Relaxed structures: P63mc BeO(11-20) on F-43m ErAuSn(110)

3 cells of BeO(11-20) on 2 of ErAuSn(110), with [1-100] along [1-10]; the film is strained by +1.0% and +0.5% in the plane and −0.2% along its normal. The learned potential PET-MAD placed the film on the substrate, for up to three pairs of terminations. DFT then relaxed up to 6 Å on each side of the interface, with the rest of the substrate held and the rest of the film rigid, and the same atoms of each slab alone.

The interface (20 Au, 72 Be, 20 Er, 72 O and 20 Sn atoms), relaxed in r2SCAN+rVV10:
204
Lattice="4.6795 0 0 0 13.2355 0 0 0 51.84" pbc="T T F"
Sn 2.338 6.569 6.682
Sn 2.338 13.187 6.682
Au 4.678 1.525 6.867
Er 2.337 3.335 6.891
Au 4.678 8.143 6.867
Er 2.337 9.952 6.891
Er 0 0.027 9.218
Sn 0 3.334 9.226
Er 0 6.645 9.218
Sn 0 9.952 9.226
Au 2.34 4.988 9.251
Au 2.34 11.606 9.251
Sn 2.34 0 11.618
Au 0 1.654 11.618
Er 2.34 3.309 11.618
Sn 2.34 6.618 11.618
Au 0 8.272 11.618
Er 2.34 9.927 11.618
Er 0 0 13.957
Sn 0 3.309 13.957
Au 2.34 4.963 13.957
Er 0 6.618 13.957
Sn 0 9.927 13.957
Au 2.34 11.581 13.957
Sn 2.34 0 16.297
Au 0 1.654 16.297
Er 2.34 3.309 16.297
Sn 2.34 6.618 16.297
Au 0 8.272 16.297
Er 2.34 9.927 16.297
Er 0 0 18.637
Sn 0 3.309 18.637
Au 2.34 4.963 18.637
Er 0 6.618 18.637
Sn 0 9.927 18.637
Au 2.34 11.581 18.637
Sn 2.34 0 20.977
Au 0 1.654 20.977
Er 2.34 3.309 20.977
Sn 2.34 6.618 20.977
Au 0 8.272 20.977
Er 2.34 9.927 20.977
Er 0 0 23.316
Sn 0 3.309 23.316
Au 2.34 4.963 23.316
Er 0 6.618 23.316
Sn 0 9.927 23.316
Au 2.34 11.581 23.316
Sn 2.399 0.07 25.646
Er 2.376 3.306 25.635
Sn 2.29 6.687 25.646
Er 2.313 9.923 25.635
Au 0.043 1.632 25.655
Au 4.647 8.25 25.653
Au 2.216 4.979 27.785
Au 2.49 11.595 27.782
Sn 0.026 3.288 28.011
Sn 4.678 9.905 28.012
Er 0.271 0.103 28.14
Er 4.435 6.723 28.139
O 1.417 0.553 30.2
O 3.312 7.17 30.2
Be 1.485 2.188 30.282
Be 3.247 8.808 30.278
O 2.927 2.745 30.406
Be 3.003 4.274 30.375
O 1.651 5.08 30.366
O 1.804 9.364 30.404
Be 1.73 10.893 30.374
O 3.081 11.701 30.364
Be 1.909 6.559 30.548
Be 2.82 13.179 30.552
O 3.83 0.563 31.598
Be 3.819 2.232 31.591
O 0.694 2.756 31.6
Be 0.782 4.411 31.57
O 3.936 4.961 31.568
Be 4.044 6.615 31.575
O 0.902 7.181 31.598
Be 0.914 8.85 31.589
O 4.038 9.374 31.598
Be 3.951 11.029 31.568
O 0.797 11.579 31.568
Be 0.687 13.233 31.577
O 1.534 0.544 32.917
Be 1.537 2.225 32.933
O 3.2 7.162 32.917
Be 3.198 8.842 32.932
Be 3.101 0 32.981
O 3.098 2.761 32.984
Be 3.136 4.414 32.953
O 1.584 4.962 32.958
Be 1.633 6.619 32.98
O 1.637 9.378 32.983
Be 1.599 11.031 32.953
O 3.151 11.58 32.957
Be 0.789 0.008 34.285
O 3.909 0.548 34.286
Be 3.906 2.218 34.288
O 0.784 2.752 34.292
Be 0.804 4.413 34.289
O 3.929 4.967 34.284
Be 3.946 6.626 34.285
O 0.827 7.166 34.286
Be 0.829 8.835 34.288
O 3.951 9.369 34.291
Be 3.931 11.031 34.288
O 0.806 11.584 34.283
Be 3.148 0.007 35.628
O 1.589 0.55 35.628
Be 1.59 2.212 35.628
O 3.145 2.756 35.628
Be 3.148 4.418 35.628
O 1.589 4.962 35.628
Be 1.59 6.624 35.628
O 3.145 7.168 35.628
Be 3.148 8.83 35.628
O 1.589 9.374 35.628
Be 1.59 11.036 35.628
O 3.145 11.58 35.628
Be 0.809 0.007 36.97
O 3.928 0.55 36.97
Be 3.93 2.212 36.97
O 0.805 2.756 36.97
Be 0.809 4.418 36.97
O 3.928 4.962 36.97
Be 3.93 6.624 36.97
O 0.805 7.168 36.97
Be 0.809 8.83 36.97
O 3.928 9.374 36.97
Be 3.93 11.036 36.97
O 0.805 11.58 36.97
Be 3.148 0.007 38.313
O 1.589 0.55 38.312
Be 1.59 2.212 38.313
O 3.145 2.756 38.312
Be 3.148 4.418 38.313
O 1.589 4.962 38.312
Be 1.59 6.624 38.313
O 3.145 7.168 38.312
Be 3.148 8.83 38.313
O 1.589 9.374 38.312
Be 1.59 11.036 38.313
O 3.145 11.58 38.312
Be 0.809 0.007 39.655
O 3.928 0.55 39.655
Be 3.93 2.212 39.655
O 0.805 2.756 39.655
Be 0.809 4.418 39.655
O 3.928 4.962 39.655
Be 3.93 6.624 39.655
O 0.805 7.168 39.655
Be 0.809 8.83 39.655
O 3.928 9.374 39.655
Be 3.93 11.036 39.655
O 0.805 11.58 39.655
Be 3.148 0.007 40.997
O 1.589 0.55 40.997
Be 1.59 2.212 40.997
O 3.145 2.756 40.997
Be 3.148 4.418 40.997
O 1.589 4.962 40.997
Be 1.59 6.624 40.997
O 3.145 7.168 40.997
Be 3.148 8.83 40.997
O 1.589 9.374 40.997
Be 1.59 11.036 40.997
O 3.145 11.58 40.997
Be 0.804 0.004 42.314
O 3.926 0.549 42.329
Be 3.933 2.209 42.314
O 0.81 2.756 42.329
Be 0.804 4.416 42.314
O 3.926 4.961 42.329
Be 3.933 6.621 42.314
O 0.81 7.167 42.329
Be 0.804 8.828 42.314
O 3.926 9.372 42.329
Be 3.933 11.033 42.314
O 0.81 11.579 42.329
Be 3.132 0.012 43.719
O 1.59 0.554 43.689
Be 1.603 2.218 43.718
O 3.146 2.76 43.688
Be 3.132 4.423 43.719
O 1.59 4.966 43.689
Be 1.603 6.63 43.718
O 3.146 7.172 43.688
Be 3.132 8.835 43.719
O 1.59 9.378 43.689
Be 1.603 11.042 43.718
O 3.146 11.584 43.688
Be 4.1 2.102 44.79
Be 0.637 4.308 44.792
Be 4.1 6.514 44.79
Be 0.637 8.72 44.792
Be 4.1 10.926 44.79
Be 0.637 13.132 44.792
O 3.961 0.595 44.969
O 0.776 2.801 44.97
O 3.961 5.007 44.969
O 0.776 7.213 44.97
O 3.961 9.418 44.969
O 0.776 11.624 44.97

The strained slab of P63mc BeO(11-20) alone (72 Be and 72 O atoms), relaxed in r2SCAN+rVV10:
144
Lattice="4.6795 0 0 0 13.2355 0 0 0 28" pbc="T T F"
O 1.661 0.689 6.665
O 3.152 2.895 6.664
O 1.661 5.101 6.664
O 3.152 7.306 6.665
O 1.661 9.513 6.665
O 3.152 11.719 6.665
Be 1.797 2.196 6.837
Be 3.016 4.402 6.837
Be 1.797 6.608 6.838
Be 3.016 8.813 6.838
Be 1.797 11.02 6.838
Be 3.016 13.226 6.838
Be 0.831 0.11 7.91
O 3.967 0.649 7.944
Be 3.981 2.316 7.91
O 0.845 2.855 7.944
Be 0.832 4.521 7.91
O 3.967 5.061 7.944
Be 3.982 6.727 7.91
O 0.846 7.267 7.945
Be 0.831 8.933 7.91
O 3.967 9.473 7.945
Be 3.982 11.139 7.91
O 0.846 11.679 7.945
Be 3.184 0.104 9.322
O 1.625 0.647 9.308
Be 1.629 2.31 9.322
O 3.188 2.852 9.309
Be 3.184 4.516 9.322
O 1.624 5.058 9.309
Be 1.629 6.722 9.322
O 3.188 7.264 9.308
Be 3.184 8.928 9.322
O 1.625 9.47 9.309
Be 1.629 11.134 9.322
O 3.188 11.676 9.309
Be 0.847 0.105 10.642
O 3.97 0.648 10.646
Be 3.966 2.311 10.642
O 0.843 2.854 10.645
Be 0.846 4.517 10.642
O 3.969 5.06 10.645
Be 3.966 6.723 10.642
O 0.843 7.266 10.645
Be 0.846 8.929 10.642
O 3.969 9.472 10.645
Be 3.966 11.135 10.642
O 0.843 11.678 10.646
Be 3.187 0.104 11.984
O 1.627 0.648 11.984
Be 1.629 2.31 11.984
O 3.184 2.854 11.984
Be 3.187 4.516 11.984
O 1.627 5.06 11.984
Be 1.629 6.722 11.984
O 3.184 7.266 11.984
Be 3.187 8.928 11.984
O 1.627 9.472 11.984
Be 1.629 11.134 11.984
O 3.184 11.678 11.984
Be 0.847 0.104 13.326
O 3.967 0.648 13.326
Be 3.968 2.31 13.326
O 0.844 2.854 13.326
Be 0.847 4.516 13.326
O 3.967 5.06 13.326
Be 3.968 6.722 13.326
O 0.844 7.266 13.326
Be 0.847 8.928 13.326
O 3.967 9.472 13.326
Be 3.968 11.134 13.326
O 0.844 11.678 13.326
Be 3.187 0.104 14.668
O 1.627 0.648 14.668
Be 1.629 2.31 14.668
O 3.184 2.854 14.668
Be 3.187 4.516 14.668
O 1.627 5.06 14.668
Be 1.629 6.722 14.668
O 3.184 7.266 14.668
Be 3.187 8.928 14.668
O 1.627 9.472 14.668
Be 1.629 11.134 14.668
O 3.184 11.678 14.668
Be 0.847 0.104 16.011
O 3.967 0.648 16.01
Be 3.968 2.31 16.011
O 0.844 2.854 16.01
Be 0.847 4.516 16.011
O 3.967 5.06 16.01
Be 3.968 6.722 16.011
O 0.844 7.266 16.01
Be 0.847 8.928 16.011
O 3.967 9.472 16.01
Be 3.968 11.134 16.011
O 0.844 11.678 16.01
Be 3.187 0.104 17.353
O 1.627 0.648 17.352
Be 1.629 2.31 17.353
O 3.184 2.854 17.353
Be 3.187 4.516 17.353
O 1.627 5.06 17.352
Be 1.629 6.722 17.353
O 3.184 7.266 17.353
Be 3.187 8.928 17.353
O 1.627 9.472 17.352
Be 1.629 11.134 17.353
O 3.184 11.678 17.353
Be 0.842 0.102 18.67
O 3.964 0.646 18.685
Be 3.971 2.307 18.669
O 0.848 2.853 18.685
Be 0.842 4.514 18.67
O 3.964 5.058 18.685
Be 3.971 6.719 18.669
O 0.848 7.265 18.685
Be 0.842 8.925 18.67
O 3.964 9.47 18.685
Be 3.971 11.131 18.669
O 0.848 11.677 18.685
O 1.628 0.652 20.044
O 3.184 2.858 20.043
O 1.628 5.064 20.044
O 3.184 7.27 20.043
O 1.628 9.476 20.044
O 3.184 11.681 20.043
Be 3.17 0.109 20.075
Be 1.642 2.316 20.074
Be 3.17 4.521 20.075
Be 1.642 6.727 20.074
Be 3.17 8.933 20.075
Be 1.642 11.139 20.074
Be 4.138 2.2 21.146
Be 0.675 4.406 21.148
Be 4.138 6.612 21.146
Be 0.675 8.818 21.148
Be 4.138 11.024 21.146
Be 0.675 13.23 21.148
O 3.999 0.692 21.324
O 0.814 2.898 21.326
O 3.999 5.104 21.324
O 0.814 7.31 21.326
O 3.999 9.516 21.324
O 0.814 11.722 21.326
